Relaxed surfaces of RbLa3Hf4Te2Sb2O24 (P1)

Miller indices refer to the conventional cell with roughly a = 11.3 Å, b = 7.8 Å, c = 5.6 Å, alpha = 90.0°, beta = 90.0°, gamma = 90.0°. A slab's termination, or an adsorbate's site, needn't be the most stable one. Unless it was free, the lattice is the bulk crystal's, which may come from another functional.

A (3-11) slab (16 Hf, 12 La, 96 O, 4 Rb, 8 Sb and 8 Te atoms), relaxed in r2SCAN with the first 56 atoms held:
144
Lattice="9.5675 0 0 -0.4941 17.6929 0 0 0 27.3243" pbc="T T F"
Hf 8.013 4.104 11.644
O 7.778 11.881 11.57
O 6.819 14.963 11.611
O 8.04 0.282 11.719
O -0.06 2.643 11.84
O 0.41 10.085 11.911
O 3.204 8.82 12.002
O 0.804 12.682 12.033
O 6.914 5.853 12.07
O 1.983 6.292 12.254
La 4.516 6.648 12.285
O 2.455 15.346 12.254
Rb -0.266 15.185 12.437
Hf 1.254 8.259 12.469
O 5.233 10.718 12.604
O 8.904 7.572 12.704
Hf 6.174 16.822 12.709
O 0.862 0.218 12.844
O 6.815 2.993 12.892
Te 9.136 11.529 12.889
Sb 4.953 2.4 13.139
La 5.94 13.155 13.056
O 4.246 4.311 13.243
La 1.716 3.963 13.255
O 3.458 13.256 13.274
O 5.611 0.586 13.572
O 3.103 1.88 13.601
O 8.889 4.812 13.579
O 4.89 15.4 13.607
O 6.325 7.833 13.717
O 7.974 10.242 13.734
Sb 7.751 6.473 13.847
O 8.311 13.024 13.835
Te 3.065 15.007 14.056
O 7.46 16.311 14.153
Hf 5.98 9.725 14.251
Hf 1.799 0.562 14.528
O 1.563 8.34 14.453
O 0.605 11.421 14.495
O 1.331 14.433 14.603
O 2.799 16.794 14.723
O 3.763 6.544 14.794
O 6.557 5.278 14.885
O 4.156 9.14 14.917
O 0.699 2.311 14.954
O 5.336 2.75 15.137
O 5.808 11.804 15.137
La 7.868 3.106 15.169
Rb 3.087 11.643 15.32
Hf 4.606 4.717 15.352
O 8.586 7.176 15.488
O 2.689 4.031 15.587
Hf -0.04 13.28 15.592
O 3.72 14.37 15.728
Te 2.921 7.987 15.773
O 0.106 17.144 15.776
O 2.428 1.042 7.891
O -0.025 15.089 7.905
O 1.354 17.426 7.943
Sb 1.114 13.563 8.081
Te 6.092 4.448 8.24
O 5.744 6.313 8.3
O 2.175 6.58 8.442
O 4.411 3.753 8.53
O 3.715 0.96 8.581
O 4.479 15.386 8.719
Hf 8.948 16.797 8.691
Hf 4.021 7.363 8.906
O -0.105 12.19 8.865
O 7.106 16.221 9.083
O 3.391 9.222 9.196
O 6.77 13.525 9.221
Rb 6.407 1.001 9.295
O 9.162 1.102 9.398
O 8.362 9.786 9.482
La 1.128 10.181 9.59
Hf 7.484 11.688 9.65
O 5.696 10.86 9.79
O 1.874 14.216 9.766
Hf 3.22 2.574 9.877
O 6.863 4.034 9.886
Te 5.815 15.008 9.954
La 2.787 16.502 10.095
Sb 1.563 5.963 10.236
O 3.644 6.111 10.307
O 2.028 4.076 10.425
O 9.233 5.482 10.433
O 0.856 7.873 10.395
O 0.199 16.725 10.443
O 5.384 8.186 10.485
La 7.883 7.774 10.581
O 2.01 1.237 10.71
O 2.983 11.345 10.744
Sb 4.405 9.989 10.909
O 4.617 13.761 10.889
O 5.033 16.633 10.907
Te 0.192 0.837 11.21
O 4.603 2.316 11.185
Hf 2.675 13.251 11.424
Sb 7.769 16.519 16.039
O 7.658 0.828 16.103
La 9.231 9.585 16.077
O 6.764 9.711 16.223
La 4.984 0.499 16.439
O 8.394 14.711 16.385
O 2.585 1.3 16.472
O 0.034 4.352 16.526
O 8.211 11.911 16.455
O 5.898 16.197 16.484
O 1.751 6.724 16.628
Sb 1.484 3.015 16.825
O 2.085 9.453 16.762
Te 6.379 11.498 16.96
O 1.149 12.641 17.032
Hf 9.351 6.33 17.336
O 4.012 7.831 17.298
O 5.947 13.306 17.26
O 4.989 4.811 17.389
O 7.379 3.211 17.551
O 4.74 10.767 17.636
Hf 4.585 14.899 17.631
O 3.39 16.564 17.712
O 0.332 1.805 17.942
O 9.113 8.235 17.854
La 1.176 17.039 17.927
O 8.162 16.909 18.014
Hf 7.943 1.108 18.063
O 7.42 5.906 18.213
O 2.388 3.829 18.303
O 6.07 1.096 18.435
Hf 3.238 9.751 18.449
Te 6.406 4.414 18.562
O 7.117 11.402 18.685
O 0.736 14.883 18.686
La 2.882 6.167 18.786
Sb 1.594 13.068 18.849
O 3.34 13.785 18.781
La 7.795 13.962 18.786
O 0.72 5.998 19.043
O 5.93 15.117 19.125
Rb 6.761 8.648 19.202
O 2.222 11.248 19.205
O 3.377 8.322 19.743
O 0.056 12.83 19.958
